Relaxed surfaces of Yb3Ni7B2 (P63/mmc)

Miller indices refer to the conventional cell with roughly a = 5.0 Å, c = 14.0 Å. A slab's termination, or an adsorbate's site, needn't be the most stable one. Unless it was free, the lattice is the bulk crystal's, which may come from another functional.

A (0001) slab with O added as an adsorbate (B8Ni28OYb12), relaxed in RPBE with the first 39 atoms held:
49
Lattice="5.1383 0 0 0 8.9021 0 0 0 29.6619" pbc="T T F"
Ni 2.569 4.467 6.63
Yb 0 3.097 6.698
Yb 2.569 7.326 6.762
Ni 1.286 0.732 8.572
Ni 3.853 0.732 8.572
Ni 2.569 2.967 8.568
Ni 1.291 5.201 8.59
Ni 3.847 5.201 8.59
Ni 0 7.425 8.592
B 0 0.008 9.949
Yb 0 2.954 9.93
B 2.569 1.475 9.969
B 2.569 4.441 9.985
B 0 5.944 9.988
Yb 2.569 7.432 9.956
Ni 1.271 0.737 11.408
Ni 3.867 0.737 11.408
Ni 2.569 2.973 11.398
Ni 1.295 5.184 11.4
Ni 3.843 5.184 11.4
Ni 0 7.44 11.412
Yb 0 2.966 13.076
Yb 2.569 7.42 13.089
Ni 0 0.001 13.59
Ni 2.569 4.45 13.572
Yb 2.569 1.485 14.086
Yb 0 5.933 14.073
Ni 2.569 5.913 15.75
Ni 0 1.478 15.764
Ni 1.298 3.714 15.754
Ni 3.84 3.714 15.754
Ni 1.274 8.169 15.762
Ni 3.864 8.169 15.762
B 0 0.01 17.177
Yb 2.569 1.497 17.232
B 0 2.976 17.193
B 2.569 4.443 17.213
Yb 0 5.921 17.206
B 2.569 7.409 17.174
Ni 2.528 5.926 18.539
Ni 3.861 8.148 18.503
Ni 1.278 8.153 18.546
Ni 0.015 1.475 18.589
Ni 1.275 3.719 18.581
Ni 3.846 3.711 18.576
Ni 0.069 8.862 20.51
Yb 2.665 0.815 20.727
Yb 4.447 6.222 20.653
O 3.936 8.121 21.65

A (0001) slab with O added as an adsorbate (B8Ni28OYb12), relaxed in RPBE with the first 39 atoms held:
49
Lattice="5.1383 0 0 0 8.9021 0 0 0 29.6619" pbc="T T F"
Ni 2.569 4.467 6.63
Yb 0 3.097 6.698
Yb 2.569 7.326 6.762
Ni 1.286 0.732 8.572
Ni 3.853 0.732 8.572
Ni 2.569 2.967 8.568
Ni 1.291 5.201 8.59
Ni 3.847 5.201 8.59
Ni 0 7.425 8.592
B 0 0.008 9.949
Yb 0 2.954 9.93
B 2.569 1.475 9.969
B 2.569 4.441 9.985
B 0 5.944 9.988
Yb 2.569 7.432 9.956
Ni 1.271 0.737 11.408
Ni 3.867 0.737 11.408
Ni 2.569 2.973 11.398
Ni 1.295 5.184 11.4
Ni 3.843 5.184 11.4
Ni 0 7.44 11.412
Yb 0 2.966 13.076
Yb 2.569 7.42 13.089
Ni 0 0.001 13.59
Ni 2.569 4.45 13.572
Yb 2.569 1.485 14.086
Yb 0 5.933 14.073
Ni 2.569 5.913 15.75
Ni 0 1.478 15.764
Ni 1.298 3.714 15.754
Ni 3.84 3.714 15.754
Ni 1.274 8.169 15.762
Ni 3.864 8.169 15.762
B 0 0.01 17.177
Yb 2.569 1.497 17.232
B 0 2.976 17.193
B 2.569 4.443 17.213
Yb 0 5.921 17.206
B 2.569 7.409 17.174
Ni 0 1.461 18.603
Ni 1.292 3.692 18.584
Ni 3.847 3.692 18.584
Ni 2.569 5.917 18.561
Ni 1.274 8.151 18.558
Ni 3.864 8.151 18.558
Yb 2.569 1.261 20.487
Yb 0 5.944 20.54
Ni 0 8.822 20.571
O 0 7.607 21.829
